Relaxed surfaces of Ta2Au (P42/mnm)

Miller indices refer to the conventional cell with roughly a = 10.1 Å, c = 5.2 Å. A slab's termination, or an adsorbate's site, needn't be the most stable one. Unless it was free, the lattice is the bulk crystal's, which may come from another functional.

A (110) slab (20 Au and 40 Ta atoms), relaxed in r2SCAN with the first 22 atoms held:
60
Lattice="5.2003 0 0 0 14.2223 0 0 0 27.6758" pbc="T T F"
Ta 0 4.723 11.671
Ta 0 9.499 11.671
Ta 1.3 0 11.961
Ta 3.9 0 11.961
Ta 2.6 2.89 12.173
Au 2.6 5.665 12.205
Au 2.6 8.558 12.205
Ta 2.6 11.332 12.173
Au 0 2.356 13.115
Ta 0 7.111 13.077
Au 0 11.867 13.115
Au 0 0 14.561
Ta 2.6 1.484 14.561
Ta 1.3 4.511 14.561
Ta 3.9 4.511 14.561
Au 2.6 7.111 14.561
Ta 1.3 9.711 14.561
Ta 3.9 9.711 14.561
Ta 2.6 12.738 14.561
Au 0 2.356 16.008
Ta 0 7.111 16.045
Au 0 11.867 16.008
Au 2.6 0 7.35
Au 0 7.111 7.421
Ta 1.311 2.515 7.642
Ta 3.89 2.515 7.642
Ta 1.311 11.707 7.642
Ta 3.89 11.707 7.642
Ta 2.6 5.736 7.755
Ta 2.6 8.487 7.755
Ta 0 0 8.723
Au 0 4.741 8.745
Au 0 9.481 8.745
Ta 2.6 4.197 9.83
Ta 2.6 10.025 9.83
Au 2.6 1.392 9.878
Au 2.6 12.831 9.878
Ta 1.303 7.111 10.056
Ta 3.897 7.111 10.056
Ta 0 2.343 10.312
Ta 0 11.879 10.312
Ta 2.6 2.919 16.946
Au 2.6 5.663 16.873
Au 2.6 8.56 16.873
Ta 2.6 11.303 16.946
Ta 1.302 0 17.135
Ta 3.898 0 17.135
Ta 0 4.721 17.488
Ta 0 9.501 17.488
Ta 0 2.381 18.803
Ta 0 11.841 18.803
Ta 1.298 7.111 18.956
Ta 3.902 7.111 18.956
Ta 2.6 4.25 19.264
Ta 2.6 9.972 19.264
Au 2.6 1.405 19.358
Au 2.6 12.817 19.358
Ta 0 0 19.785
Au 0 4.885 20.24
Au 0 9.337 20.24

A (110) slab (20 Au and 40 Ta atoms), relaxed in r2SCAN with the first 30 atoms held:
60
Lattice="5.2003 0 0 0 14.2223 0 0 0 27.6758" pbc="T T F"
Au 2.6 0 6.1
Au 0 7.111 6.171
Ta 1.311 2.515 6.392
Ta 3.89 2.515 6.392
Ta 1.311 11.707 6.392
Ta 3.89 11.707 6.392
Ta 2.6 5.736 6.505
Ta 2.6 8.487 6.505
Ta 0 0 7.473
Au 0 4.741 7.495
Au 0 9.481 7.495
Au 2.6 1.392 8.628
Ta 2.6 4.197 8.58
Ta 2.6 10.025 8.58
Au 2.6 12.831 8.628
Ta 1.303 7.111 8.806
Ta 3.897 7.111 8.806
Ta 0 2.343 9.062
Ta 0 11.879 9.062
Ta 0 4.723 10.421
Ta 0 9.499 10.421
Ta 1.3 0 10.711
Ta 3.9 0 10.711
Ta 2.6 2.89 10.923
Ta 2.6 11.332 10.923
Au 2.6 5.665 10.955
Au 2.6 8.558 10.955
Ta 0 7.111 11.827
Au 0 2.356 11.865
Au 0 11.867 11.865
Au 0 0 13.311
Ta 1.296 4.506 13.311
Ta 3.904 4.506 13.311
Au 2.6 7.111 13.295
Ta 1.296 9.716 13.311
Ta 3.904 9.716 13.311
Ta 2.6 1.49 13.367
Ta 2.6 12.733 13.367
Ta 0 7.111 14.715
Au 0 2.357 14.793
Au 0 11.865 14.793
Au 2.6 5.666 15.613
Au 2.6 8.557 15.613
Ta 2.6 2.929 15.717
Ta 2.6 11.293 15.717
Ta 1.301 0 15.901
Ta 3.899 0 15.901
Ta 0 4.74 16.238
Ta 0 9.482 16.238
Ta 0 2.394 17.576
Ta 0 11.828 17.576
Ta 1.294 7.111 17.692
Ta 3.906 7.111 17.692
Ta 2.6 4.265 18.019
Ta 2.6 9.958 18.019
Au 2.6 1.409 18.12
Au 2.6 12.813 18.12
Ta 0 0 18.545
Au 0 4.897 19.006
Au 0 9.325 19.006

A (110) slab (20 Au and 40 Ta atoms), relaxed in r2SCAN with the first 30 atoms held:
60
Lattice="5.2003 0 0 0 14.2223 0 0 0 27.6758" pbc="T T F"
Au 0 4.885 6.186
Au 0 9.337 6.186
Ta 0 0 6.641
Au 2.6 1.405 7.068
Au 2.6 12.817 7.068
Ta 2.6 4.25 7.162
Ta 2.6 9.972 7.162
Ta 1.298 7.111 7.47
Ta 3.902 7.111 7.47
Ta 0 2.381 7.622
Ta 0 11.841 7.622
Ta 0 4.721 8.938
Ta 0 9.501 8.938
Ta 1.302 0 9.291
Ta 3.898 0 9.291
Ta 2.6 2.919 9.48
Ta 2.6 11.303 9.48
Au 2.6 5.663 9.553
Au 2.6 8.56 9.553
Au 0 2.356 10.418
Ta 0 7.111 10.381
Au 0 11.867 10.418
Au 0 0 11.865
Ta 2.6 1.484 11.865
Ta 1.3 4.511 11.865
Ta 3.9 4.511 11.865
Au 2.6 7.111 11.865
Ta 1.3 9.711 11.865
Ta 3.9 9.711 11.865
Ta 2.6 12.738 11.865
Au 0 2.383 13.328
Au 0 11.839 13.328
Ta 0 7.111 13.376
Ta 2.6 2.9 14.24
Au 2.6 5.654 14.224
Au 2.6 8.568 14.224
Ta 2.6 11.322 14.24
Ta 1.303 0 14.412
Ta 3.897 0 14.412
Ta 0 4.738 14.839
Ta 0 9.484 14.839
Ta 0 2.339 16.134
Ta 0 11.883 16.134
Ta 1.303 7.111 16.393
Ta 3.897 7.111 16.393
Au 2.6 1.382 16.522
Au 2.6 12.84 16.522
Ta 2.6 4.19 16.603
Ta 2.6 10.032 16.603
Ta 0 0 17.702
Au 0 4.739 17.73
Au 0 9.483 17.73
Ta 2.6 5.731 18.684
Ta 2.6 8.491 18.684
Ta 1.312 2.504 18.78
Ta 3.889 2.504 18.78
Ta 1.312 11.719 18.78
Ta 3.889 11.719 18.78
Au 0 7.111 19.032
Au 2.6 0 19.064

A (110) slab with F added as an adsorbate (40 Au, 1 F and 80 Ta atoms), relaxed in r2SCAN with the first 60 atoms held:
121
Lattice="10.4006 0 0 0 14.2223 0 0 0 27.6758" pbc="T T F"
Au 0 4.885 6.186
Au 5.2 4.885 6.186
Au 0 9.337 6.186
Au 5.2 9.337 6.186
Ta 0 0 6.641
Ta 5.2 0 6.641
Au 2.6 1.405 7.068
Au 7.8 1.405 7.068
Au 2.6 12.817 7.068
Au 7.8 12.817 7.068
Ta 2.6 4.25 7.162
Ta 7.8 4.25 7.162
Ta 2.6 9.972 7.162
Ta 7.8 9.972 7.162
Ta 1.298 7.111 7.47
Ta 3.902 7.111 7.47
Ta 6.499 7.111 7.47
Ta 9.102 7.111 7.47
Ta 0 2.381 7.622
Ta 5.2 2.381 7.622
Ta 0 11.841 7.622
Ta 5.2 11.841 7.622
Ta 0 4.721 8.938
Ta 5.2 4.721 8.938
Ta 0 9.501 8.938
Ta 5.2 9.501 8.938
Ta 1.302 0 9.291
Ta 3.898 0 9.291
Ta 6.502 0 9.291
Ta 9.099 0 9.291
Ta 2.6 2.919 9.48
Ta 7.8 2.919 9.48
Ta 2.6 11.303 9.48
Ta 7.8 11.303 9.48
Au 2.6 5.663 9.553
Au 7.8 5.663 9.553
Au 2.6 8.56 9.553
Au 7.8 8.56 9.553
Au 0 2.356 10.418
Au 5.2 2.356 10.418
Ta 0 7.111 10.381
Ta 5.2 7.111 10.381
Au 0 11.867 10.418
Au 5.2 11.867 10.418
Au 0 0 11.865
Au 5.2 0 11.865
Ta 2.6 1.484 11.865
Ta 7.8 1.484 11.865
Ta 1.3 4.511 11.865
Ta 3.9 4.511 11.865
Ta 6.501 4.511 11.865
Ta 9.1 4.511 11.865
Au 2.6 7.111 11.865
Au 7.8 7.111 11.865
Ta 1.3 9.711 11.865
Ta 3.9 9.711 11.865
Ta 6.501 9.711 11.865
Ta 9.1 9.711 11.865
Ta 2.6 12.738 11.865
Ta 7.8 12.738 11.865
Au 5.199 2.392 13.337
Au 10.399 2.373 13.32
Au 5.199 11.843 13.33
Au 10.399 11.832 13.335
Ta 5.199 7.112 13.384
Ta 10.399 7.11 13.379
Au 2.604 5.654 14.226
Au 7.793 5.653 14.226
Au 2.596 8.566 14.226
Au 7.8 8.565 14.225
Ta 2.6 11.317 14.244
Ta 7.797 11.317 14.244
Ta 2.598 2.904 14.255
Ta 7.799 2.904 14.255
Ta 3.893 0.012 14.422
Ta 6.5 0.012 14.421
Ta 1.301 14.216 14.411
Ta 9.092 14.216 14.412
Ta 10.398 4.726 14.81
Ta 5.198 9.488 14.84
Ta 5.198 4.736 14.86
Ta 10.398 9.484 14.856
Ta 10.395 2.344 16.11
Ta 5.194 11.884 16.13
Ta 10.395 11.882 16.145
Ta 5.195 2.34 16.16
Ta 1.298 7.094 16.39
Ta 3.893 7.118 16.402
Ta 6.501 7.117 16.402
Ta 9.096 7.094 16.391
Au 2.564 1.39 16.54
Au 7.823 1.39 16.54
Au 2.604 12.841 16.52
Au 7.782 12.84 16.521
Ta 2.607 4.194 16.616
Ta 7.784 4.194 16.616
Ta 2.589 10.03 16.606
Ta 7.803 10.029 16.605
Ta 10.397 0.044 17.686
Au 10.396 4.704 17.691
Au 5.198 9.502 17.737
Au 10.398 9.462 17.747
Ta 5.197 14.214 17.702
Au 5.196 4.757 17.756
Ta 2.592 5.736 18.694
Ta 7.799 5.735 18.694
Ta 2.597 8.49 18.688
Ta 7.795 8.491 18.688
Ta 3.866 2.522 18.758
Ta 6.522 2.517 18.761
Ta 1.311 11.705 18.76
Ta 3.879 11.733 18.796
Ta 6.51 11.738 18.804
Ta 9.077 11.699 18.755
Ta 1.285 2.463 18.887
Ta 9.103 2.466 18.886
Au 5.195 7.132 19.04
Au 10.395 7.072 19.016
Au 2.598 14.214 19.062
Au 7.797 14.214 19.064
F 10.395 2.754 20.516

A (110) slab with F added as an adsorbate (40 Au, 1 F and 80 Ta atoms), relaxed in r2SCAN with the first 60 atoms held:
121
Lattice="10.4006 0 0 0 14.2223 0 0 0 27.6758" pbc="T T F"
Au 0 4.885 6.186
Au 5.2 4.885 6.186
Au 0 9.337 6.186
Au 5.2 9.337 6.186
Ta 0 0 6.641
Ta 5.2 0 6.641
Au 2.6 1.405 7.068
Au 7.8 1.405 7.068
Au 2.6 12.817 7.068
Au 7.8 12.817 7.068
Ta 2.6 4.25 7.162
Ta 7.8 4.25 7.162
Ta 2.6 9.972 7.162
Ta 7.8 9.972 7.162
Ta 1.298 7.111 7.47
Ta 3.902 7.111 7.47
Ta 6.499 7.111 7.47
Ta 9.102 7.111 7.47
Ta 0 2.381 7.622
Ta 5.2 2.381 7.622
Ta 0 11.841 7.622
Ta 5.2 11.841 7.622
Ta 0 4.721 8.938
Ta 5.2 4.721 8.938
Ta 0 9.501 8.938
Ta 5.2 9.501 8.938
Ta 1.302 0 9.291
Ta 3.898 0 9.291
Ta 6.502 0 9.291
Ta 9.099 0 9.291
Ta 2.6 2.919 9.48
Ta 7.8 2.919 9.48
Ta 2.6 11.303 9.48
Ta 7.8 11.303 9.48
Au 2.6 5.663 9.553
Au 7.8 5.663 9.553
Au 2.6 8.56 9.553
Au 7.8 8.56 9.553
Au 0 2.356 10.418
Au 5.2 2.356 10.418
Ta 0 7.111 10.381
Ta 5.2 7.111 10.381
Au 0 11.867 10.418
Au 5.2 11.867 10.418
Au 0 0 11.865
Au 5.2 0 11.865
Ta 2.6 1.484 11.865
Ta 7.8 1.484 11.865
Ta 1.3 4.511 11.865
Ta 3.9 4.511 11.865
Ta 6.501 4.511 11.865
Ta 9.1 4.511 11.865
Au 2.6 7.111 11.865
Au 7.8 7.111 11.865
Ta 1.3 9.711 11.865
Ta 3.9 9.711 11.865
Ta 6.501 9.711 11.865
Ta 9.1 9.711 11.865
Ta 2.6 12.738 11.865
Ta 7.8 12.738 11.865
Au -0.001 2.386 13.331
Au 5.201 2.386 13.331
Au 0.001 11.84 13.332
Au 5.199 11.84 13.332
Ta 0 7.108 13.381
Ta 5.201 7.108 13.381
Ta 7.8 2.907 14.245
Au 2.6 5.651 14.233
Au 7.8 5.653 14.229
Au 2.6 8.569 14.216
Au 7.8 8.561 14.227
Ta 2.6 11.315 14.239
Ta 7.8 11.317 14.243
Ta 2.6 2.904 14.263
Ta 1.303 0.009 14.422
Ta 3.897 0.009 14.422
Ta 6.505 14.218 14.415
Ta 9.096 14.218 14.415
Ta 0 4.737 14.844
Ta 5.201 4.737 14.844
Ta 5.202 9.487 14.841
Ta 10.399 9.487 14.841
Ta 5.203 2.344 16.131
Ta 10.398 2.344 16.131
Ta 0.003 11.88 16.136
Ta 5.197 11.88 16.136
Ta 1.299 7.124 16.38
Ta 3.902 7.124 16.38
Ta 6.506 7.1 16.406
Ta 9.095 7.1 16.406
Au 7.8 1.374 16.52
Au 2.6 12.84 16.5
Au 7.8 12.83 16.533
Au 2.6 1.404 16.554
Ta 2.6 4.199 16.632
Ta 7.8 4.187 16.614
Ta 2.6 10.028 16.602
Ta 7.8 10.029 16.599
Ta 5.203 0.013 17.709
Ta 10.398 0.013 17.709
Au 0.018 4.731 17.739
Au 5.183 4.731 17.739
Au 5.205 9.48 17.729
Au 10.396 9.48 17.729
Ta 7.8 5.721 18.701
Ta 2.6 5.825 18.659
Ta 2.6 8.485 18.686
Ta 7.8 8.512 18.694
Ta 6.506 2.495 18.769
Ta 9.095 2.495 18.769
Ta 1.306 11.72 18.758
Ta 3.895 11.72 18.758
Ta 6.524 11.705 18.797
Ta 9.077 11.705 18.797
Ta 1.303 2.495 18.856
Ta 3.897 2.495 18.856
Au 5.24 7.11 19.036
Au 10.361 7.11 19.036
Au 2.6 14.19 19.029
Au 7.8 14.219 19.064
F 2.6 3.08 20.433

A (001) slab (20 Au and 40 Ta atoms), relaxed in r2SCAN:
60
Lattice="10.0567 0 0 0 10.0567 0 0 0 25.3011" pbc="T T F"
Ta 6.526 3.531 7.7
Ta 3.531 6.526 7.7
Au 0 0 8.655
Au 7.312 0.753 8.692
Au 9.304 2.745 8.692
Au 0.753 7.312 8.692
Au 2.745 9.304 8.692
Ta 4.617 1.331 8.798
Ta 1.331 4.617 8.798
Ta 8.726 5.439 8.798
Ta 5.439 8.726 8.798
Ta 4.022 4.022 9.047
Ta 6.035 6.035 9.047
Ta 1.775 1.775 9.872
Ta 8.281 8.281 9.872
Ta 6.821 3.235 10.148
Ta 3.235 6.821 10.148
Ta 6.321 0.313 11.273
Ta 8.987 1.07 11.278
Ta 9.744 3.736 11.273
Ta 0.313 6.321 11.273
Ta 1.07 8.987 11.278
Ta 3.736 9.744 11.273
Au 4.39 2.337 11.431
Au 2.337 4.39 11.431
Au 7.72 5.667 11.431
Au 5.667 7.72 11.431
Au 5.028 5.028 11.61
Ta 1.834 1.834 12.555
Ta 8.222 8.222 12.555
Ta 6.863 3.194 12.746
Ta 3.194 6.863 12.746
Au 0 0 13.691
Au 7.365 0.638 13.87
Au 9.418 2.691 13.87
Au 0.638 7.365 13.87
Au 2.691 9.418 13.87
Ta 4.716 1.292 14.028
Ta 3.959 3.959 14.023
Ta 1.292 4.716 14.028
Ta 8.764 5.341 14.028
Ta 6.098 6.098 14.023
Ta 5.341 8.764 14.028
Ta 1.793 1.793 15.153
Ta 8.264 8.264 15.153
Ta 6.804 3.253 15.429
Ta 3.253 6.804 15.429
Ta 9.05 1.007 16.254
Ta 1.007 9.05 16.254
Ta 6.359 0.411 16.503
Ta 9.646 3.697 16.503
Ta 0.411 6.359 16.503
Ta 3.697 9.646 16.503
Au 4.275 2.283 16.609
Au 2.283 4.275 16.609
Au 5.028 5.028 16.646
Au 7.774 5.782 16.609
Au 5.782 7.774 16.609
Ta 1.497 1.497 17.601
Ta 8.559 8.559 17.601

A (001) slab with F added as an adsorbate (20 Au, 1 F and 40 Ta atoms), relaxed in r2SCAN with the first 32 atoms held:
61
Lattice="10.0567 0 0 0 10.0567 0 0 0 25.3011" pbc="T T F"
Ta 6.526 3.531 6.45
Ta 3.531 6.526 6.45
Au 0 0 7.405
Au 7.312 0.753 7.442
Au 9.304 2.745 7.442
Au 0.753 7.312 7.442
Au 2.745 9.304 7.442
Ta 4.617 1.331 7.548
Ta 1.331 4.617 7.548
Ta 8.726 5.439 7.548
Ta 5.439 8.726 7.548
Ta 4.022 4.022 7.797
Ta 6.035 6.035 7.797
Ta 1.775 1.775 8.622
Ta 8.281 8.281 8.622
Ta 6.821 3.235 8.898
Ta 3.235 6.821 8.898
Ta 6.321 0.313 10.023
Ta 8.987 1.07 10.028
Ta 9.744 3.736 10.023
Ta 0.313 6.321 10.023
Ta 1.07 8.987 10.028
Ta 3.736 9.744 10.023
Au 4.39 2.337 10.181
Au 2.337 4.39 10.181
Au 7.72 5.667 10.181
Au 5.667 7.72 10.181
Au 5.028 5.028 10.36
Ta 1.834 1.834 11.305
Ta 8.222 8.222 11.305
Ta 6.863 3.194 11.496
Ta 3.194 6.863 11.496
Au 0 0 12.398
Au 7.357 0.637 12.591
Au 9.419 2.7 12.591
Au 0.637 7.357 12.591
Au 2.7 9.419 12.591
Ta 4.699 1.289 12.799
Ta 3.966 3.966 12.754
Ta 1.289 4.699 12.799
Ta 8.768 5.357 12.799
Ta 6.091 6.091 12.754
Ta 5.357 8.768 12.799
Ta 1.772 1.772 13.997
Ta 8.285 8.285 13.997
Ta 6.787 3.27 14.175
Ta 3.27 6.787 14.175
Ta 8.994 1.063 14.83
Ta 1.063 8.994 14.83
Ta 6.359 0.374 15.248
Ta 9.682 3.698 15.248
Ta 0.374 6.359 15.248
Ta 3.698 9.682 15.248
Au 4.29 2.308 15.373
Au 2.308 4.29 15.373
Au 5.028 5.028 15.411
Au 7.749 5.766 15.373
Au 5.766 7.749 15.373
Ta 1.064 1.064 16.548
Ta 8.993 8.993 16.548
F 0 0 18.012

A (001) slab with F added as an adsorbate (20 Au, 1 F and 40 Ta atoms), relaxed in r2SCAN with the first 32 atoms held:
61
Lattice="10.0567 0 0 0 10.0567 0 0 0 25.3011" pbc="T T F"
Ta 6.526 3.531 6.45
Ta 3.531 6.526 6.45
Au 0 0 7.405
Au 7.312 0.753 7.442
Au 9.304 2.745 7.442
Au 0.753 7.312 7.442
Au 2.745 9.304 7.442
Ta 4.617 1.331 7.548
Ta 1.331 4.617 7.548
Ta 8.726 5.439 7.548
Ta 5.439 8.726 7.548
Ta 4.022 4.022 7.797
Ta 6.035 6.035 7.797
Ta 1.775 1.775 8.622
Ta 8.281 8.281 8.622
Ta 6.821 3.235 8.898
Ta 3.235 6.821 8.898
Ta 6.321 0.313 10.023
Ta 8.987 1.07 10.028
Ta 9.744 3.736 10.023
Ta 0.313 6.321 10.023
Ta 1.07 8.987 10.028
Ta 3.736 9.744 10.023
Au 4.39 2.337 10.181
Au 2.337 4.39 10.181
Au 7.72 5.667 10.181
Au 5.667 7.72 10.181
Au 5.028 5.028 10.36
Ta 1.834 1.834 11.305
Ta 8.222 8.222 11.305
Ta 6.863 3.194 11.496
Ta 3.194 6.863 11.496
Au 10.055 10.051 12.465
Au 7.361 0.636 12.633
Au 9.414 2.692 12.627
Au 0.644 7.368 12.625
Au 2.683 9.417 12.622
Ta 4.708 1.293 12.765
Ta 3.947 3.963 12.769
Ta 1.279 4.711 12.751
Ta 8.76 5.356 12.772
Ta 6.083 6.113 12.787
Ta 5.34 8.771 12.77
Ta 1.797 1.798 13.895
Ta 8.282 8.249 13.92
Ta 6.78 3.288 14.172
Ta 3.241 6.813 14.167
Ta 9.042 1.001 15.005
Ta 1.033 9.081 15.065
Ta 0.39 6.316 15.233
Ta 3.708 9.681 15.23
Ta 6.349 0.472 15.268
Au 4.267 2.322 15.35
Ta 9.622 3.7 15.253
Au 2.265 4.293 15.334
Au 5.003 5.065 15.403
Au 7.734 5.765 15.361
Au 5.787 7.826 15.372
Ta 1.511 1.567 16.348
Ta 8.372 8.593 16.379
F 0.254 7.796 16.871

A (001) slab with F added as an adsorbate (20 Au, 1 F and 40 Ta atoms), relaxed in r2SCAN with the first 32 atoms held:
61
Lattice="10.0567 0 0 0 10.0567 0 0 0 25.3011" pbc="T T F"
Ta 6.526 3.531 6.45
Ta 3.531 6.526 6.45
Au 0 0 7.405
Au 7.312 0.753 7.442
Au 9.304 2.745 7.442
Au 0.753 7.312 7.442
Au 2.745 9.304 7.442
Ta 4.617 1.331 7.548
Ta 1.331 4.617 7.548
Ta 8.726 5.439 7.548
Ta 5.439 8.726 7.548
Ta 4.022 4.022 7.797
Ta 6.035 6.035 7.797
Ta 1.775 1.775 8.622
Ta 8.281 8.281 8.622
Ta 6.821 3.235 8.898
Ta 3.235 6.821 8.898
Ta 6.321 0.313 10.023
Ta 8.987 1.07 10.028
Ta 9.744 3.736 10.023
Ta 0.313 6.321 10.023
Ta 1.07 8.987 10.028
Ta 3.736 9.744 10.023
Au 4.39 2.337 10.181
Au 2.337 4.39 10.181
Au 7.72 5.667 10.181
Au 5.667 7.72 10.181
Au 5.028 5.028 10.36
Ta 1.834 1.834 11.305
Ta 8.222 8.222 11.305
Ta 6.863 3.194 11.496
Ta 3.194 6.863 11.496
Au 10.053 10.053 12.442
Au 7.361 0.638 12.627
Au 9.424 2.684 12.616
Au 0.638 7.361 12.627
Au 2.684 9.424 12.616
Ta 4.713 1.292 12.778
Ta 3.964 3.964 12.773
Ta 1.291 4.713 12.778
Ta 8.764 5.337 12.784
Ta 6.098 6.098 12.763
Ta 5.337 8.764 12.784
Ta 1.804 1.804 13.899
Ta 8.253 8.253 13.879
Ta 6.823 3.268 14.18
Ta 3.269 6.822 14.18
Ta 9.055 0.997 14.988
Ta 0.997 9.055 14.988
Ta 9.654 3.702 15.241
Ta 3.702 9.654 15.24
Ta 6.386 0.404 15.275
Au 4.295 2.291 15.347
Au 2.291 4.295 15.346
Ta 0.404 6.386 15.275
Au 5.037 5.037 15.392
Au 7.778 5.799 15.369
Au 5.799 7.778 15.369
Ta 1.5 1.499 16.348
Ta 8.584 8.584 16.519
F 8.682 8.677 18.395

A (110) slab (20 Au and 40 Ta atoms), relaxed in r2SCAN with the first 24 atoms held:
60
Lattice="5.2003 0 0 0 14.2223 0 0 0 29.1223" pbc="T T F"
Ta 0 7.111 11.631
Au 0 2.356 11.668
Au 0 11.867 11.668
Au 0 0 13.115
Ta 2.6 1.484 13.115
Ta 1.3 4.511 13.115
Ta 3.9 4.511 13.115
Au 2.6 7.111 13.115
Ta 1.3 9.711 13.115
Ta 3.9 9.711 13.115
Ta 2.6 12.738 13.115
Au 0 2.356 14.561
Ta 0 7.111 14.599
Au 0 11.867 14.561
Ta 2.6 2.89 15.503
Au 2.6 5.665 15.47
Au 2.6 8.558 15.47
Ta 2.6 11.332 15.503
Ta 1.3 0 15.714
Ta 3.9 0 15.714
Ta 0 4.723 16.005
Ta 0 9.499 16.005
Ta 0 2.388 17.335
Ta 0 11.834 17.335
Au 0 9.231 7.495
Ta 0 14.203 7.9
Au 2.6 1.427 8.293
Au 2.6 12.816 8.321
Ta 2.6 10.004 8.399
Ta 2.6 4.307 8.473
Ta 1.301 7.029 8.736
Ta 3.899 7.029 8.736
Ta 0 2.336 8.876
Ta 0 11.807 8.884
Ta 0 4.731 10.014
Ta 0 9.486 10.227
Ta 1.302 14.207 10.54
Ta 3.898 14.207 10.54
Ta 2.6 2.902 10.721
Ta 2.6 11.286 10.731
Au 2.6 8.531 10.772
Au 2.6 5.631 10.853
Ta 1.307 7.113 17.637
Ta 3.893 7.113 17.637
Au 2.6 1.417 17.822
Au 2.6 12.836 17.784
Ta 2.6 4.196 17.852
Ta 2.6 10.011 17.878
Au 0 4.8 18.744
Ta 0 0.025 18.918
Au 0 9.468 18.956
Ta 2.6 8.403 19.952
Ta 1.31 11.733 20.011
Ta 3.89 11.733 20.011
Ta 1.302 2.566 20.107
Ta 3.899 2.566 20.107
Ta 2.6 5.632 20.065
Au 2.6 0.039 20.313
Au 0 7.102 20.324
Au 0 4.514 21.571

A (100) slab (20 Au and 40 Ta atoms), relaxed in r2SCAN:
60
Lattice="5.2003 0 0 0 10.0567 0 0 0 34.6644" pbc="T T F"
Au 0 0.697 7.276
Ta 1.264 3.092 8.194
Ta 3.936 3.092 8.194
Ta 2.6 0.468 8.492
Ta 0 6.004 9.059
Au 2.6 7.772 9.089
Ta 0 8.722 9.35
Au 2.6 5.1 9.574
Ta 0 1.264 10.085
Au 2.6 2.376 10.568
Ta 0 4.012 10.943
Ta 2.6 9.73 11.063
Ta 1.295 6.874 11.608
Ta 3.905 6.874 11.608
Au 0 9.403 12.082
Au 2.6 4.427 12.453
Ta 1.302 1.826 13.002
Ta 3.898 1.826 13.002
Ta 0 4.686 13.569
Ta 2.6 8.997 13.724
Au 0 7.37 14.172
Ta 2.6 6.317 14.463
Au 0 10.047 14.801
Ta 2.6 3.72 15.18
Au 0 2.684 15.468
Ta 2.6 1.023 15.848
Ta 0 5.39 16.13
Ta 1.3 8.217 16.655
Ta 3.901 8.217 16.655
Au 2.6 5.667 17.167
Au 0 0.638 17.498
Ta 1.301 3.188 18.01
Ta 3.9 3.188 18.01
Ta 2.6 0.362 18.534
Ta 0 6.051 18.817
Au 2.6 7.713 19.196
Ta 0 8.749 19.484
Au 2.6 5.019 19.863
Ta 0 1.289 20.201
Au 2.6 2.342 20.492
Ta 0 3.969 20.94
Ta 2.6 9.714 21.095
Ta 1.298 6.855 21.663
Ta 3.903 6.855 21.663
Au 0 9.455 22.211
Au 2.6 4.374 22.582
Ta 1.305 1.846 23.056
Ta 3.896 1.846 23.056
Ta 0 4.701 23.602
Ta 2.6 9.04 23.721
Au 0 7.405 24.096
Ta 2.6 6.292 24.579
Au 0 0.072 25.09
Ta 2.6 3.694 25.315
Ta 2.6 0.975 25.606
Au 0 2.743 25.575
Ta 0 5.497 26.172
Ta 1.336 8.12 26.471
Ta 3.864 8.12 26.471
Au 2.6 5.726 27.388

A (101) slab (30 Au and 60 Ta atoms), relaxed in r2SCAN with the first 30 atoms held:
90
Lattice="10.0567 0 0 0 11.3217 0 0 0 28.118" pbc="T T F"
Ta 9.702 0.267 12.069
Ta 5.384 5.928 12.069
Ta 1.838 2.547 12.354
Au 2.689 5.348 12.369
Ta 3.19 8.208 12.354
Au 2.34 11.009 12.369
Au 0 4.777 12.664
Au 5.028 10.438 12.664
Ta 6.867 1.346 12.975
Au 7.368 4.206 12.96
Ta 8.218 7.007 12.975
Au 7.717 9.867 12.96
Ta 4.673 3.626 13.26
Ta 0.355 9.287 13.26
Au 9.414 2.389 13.899
Au 5.671 8.05 13.899
Ta 3.979 1.243 14.492
Ta 1.049 6.904 14.492
Ta 1.838 3.741 14.663
Ta 3.19 9.402 14.663
Ta 1.296 0.626 14.811
Ta 3.733 6.287 14.811
Ta 6.324 5.656 15.137
Ta 8.761 11.317 15.137
Ta 6.867 2.541 15.285
Ta 8.218 8.202 15.285
Ta 9.007 5.04 15.456
Ta 6.078 10.7 15.456
Au 4.385 3.893 16.049
Au 0.643 9.554 16.049
Au 2.757 2.457 7.507
Au 2.271 8.118 7.507
Ta 5.282 3.575 7.868
Ta 2.74 5.236 7.929
Ta 9.803 9.236 7.868
Ta 2.288 10.897 7.929
Au 0.125 2.545 8.113
Au 4.904 8.206 8.113
Au 7.385 1.736 8.256
Au 7.7 7.397 8.256
Ta 8.309 4.41 8.566
Ta 6.776 10.07 8.566
Ta 4.757 1.128 8.727
Ta 0.271 6.789 8.727
Au 9.413 0.142 9.279
Au 5.672 5.802 9.279
Ta 1.857 1.296 9.972
Ta 0.947 4.597 9.995
Ta 3.171 6.957 9.972
Ta 4.081 10.258 9.995
Ta 3.681 3.88 10.129
Ta 1.347 9.541 10.129
Ta 6.335 3.288 10.486
Ta 8.75 8.948 10.486
Ta 6.898 0.189 10.675
Ta 8.187 5.85 10.675
Ta 9.006 2.683 10.916
Ta 6.079 8.344 10.916
Au 4.386 1.529 11.464
Au 0.642 7.19 11.464
Ta 9.716 2.704 16.798
Ta 5.369 8.364 16.798
Au 2.371 2.054 16.921
Au 2.658 7.715 16.921
Ta 1.825 4.886 17.068
Ta 3.204 10.547 17.068
Au 5.033 1.403 17.205
Au 10.053 7.064 17.205
Au 7.711 0.886 17.573
Ta 6.905 3.739 17.597
Au 7.374 6.547 17.573
Ta 8.18 9.4 17.597
Ta 0.389 0.348 17.886
Ta 4.639 6.009 17.886
Ta 4.029 3.535 18.948
Ta 1 9.196 18.948
Au 9.41 4.931 18.953
Au 5.675 10.591 18.953
Ta 3.056 0.54 19.328
Ta 1.313 3.047 19.349
Ta 1.972 6.201 19.328
Ta 3.715 8.708 19.349
Ta 8.685 2.429 19.676
Ta 6.4 8.09 19.676
Ta 6.124 1.947 19.811
Ta 8.961 7.607 19.811
Ta 6.644 4.8 19.922
Ta 8.441 10.46 19.922
Au 0.611 0.581 20.619
Au 4.418 6.242 20.619
